Relaxed structures: Fm-3m Fe3Al(100) on Fm-3m CoO(100)

2 cells of Fe3Al(100) on 2 of CoO(100), with [010] along [01-1]; the film is strained by +3.6% and +3.5% in the plane and −3.9% along its normal. The learned potential PET-MAD placed the film on the substrate, for up to three pairs of terminations. DFT then relaxed up to 6 Å on each side of the interface, with the rest of the substrate held and the rest of the film rigid, and the same atoms of each slab alone.

The strained slab of Fm-3m Fe3Al(100) alone (8 Al and 24 Fe atoms), relaxed in r2SCAN+rVV10:
32
Lattice="0 5.9572 0 -5.9647 0 0 0 0 23.04" pbc="T T F"
Fe -4.469 1.474 6.753
Fe -1.486 1.48 6.753
Fe -4.469 4.458 6.753
Fe -1.486 4.452 6.753
Fe -2.977 2.966 8.139
Fe -5.959 5.945 8.139
Al -5.958 2.966 8.185
Al -2.976 5.945 8.185
Fe -4.468 1.477 9.502
Fe -1.485 1.477 9.502
Fe -4.468 4.456 9.502
Fe -1.485 4.455 9.502
Fe -5.959 2.966 10.851
Al -2.977 2.966 10.867
Al -5.959 5.945 10.867
Fe -2.977 5.945 10.851
Fe -4.468 1.477 12.211
Fe -1.486 1.477 12.211
Fe -4.468 4.456 12.211
Fe -1.486 4.456 12.211
Al -5.959 2.966 13.593
Fe -2.977 2.966 13.593
Fe -5.959 5.945 13.593
Al -2.977 5.945 13.593
Fe -4.468 1.477 14.975
Fe -1.486 1.477 14.975
Fe -4.468 4.456 14.975
Fe -1.486 4.456 14.975
Fe -5.959 2.966 16.357
Al -2.977 2.966 16.357
Al -5.959 5.945 16.357
Fe -2.977 5.945 16.357

The strained slab of Fm-3m Fe3Al(100) alone (8 Al and 24 Fe atoms), relaxed in r2SCAN+rVV10:
32
Lattice="0 5.9572 0 -5.9647 0 0 0 0 23.04" pbc="T T F"
Fe -4.468 1.477 6.839
Al -1.485 1.477 6.81
Al -4.467 4.456 6.81
Fe -1.485 4.455 6.839
Fe -5.959 2.966 8.094
Fe -2.976 2.966 8.094
Fe -5.959 5.945 8.094
Fe -2.976 5.945 8.094
Al -4.467 1.477 9.489
Fe -1.485 1.477 9.498
Fe -4.467 4.456 9.498
Al -1.485 4.456 9.489
Fe -5.958 2.966 10.848
Fe -2.976 2.966 10.848
Fe -5.958 5.945 10.848
Fe -2.976 5.945 10.848
Fe -4.467 1.477 12.211
Al -1.485 1.477 12.211
Al -4.467 4.456 12.211
Fe -1.485 4.456 12.211
Fe -5.958 2.967 13.593
Fe -2.976 2.967 13.593
Fe -5.958 5.945 13.593
Fe -2.976 5.945 13.593
Al -4.467 1.477 14.975
Fe -1.485 1.477 14.975
Fe -4.467 4.456 14.975
Al -1.485 4.456 14.975
Fe -5.958 2.967 16.357
Fe -2.976 2.967 16.357
Fe -5.958 5.945 16.357
Fe -2.976 5.945 16.357
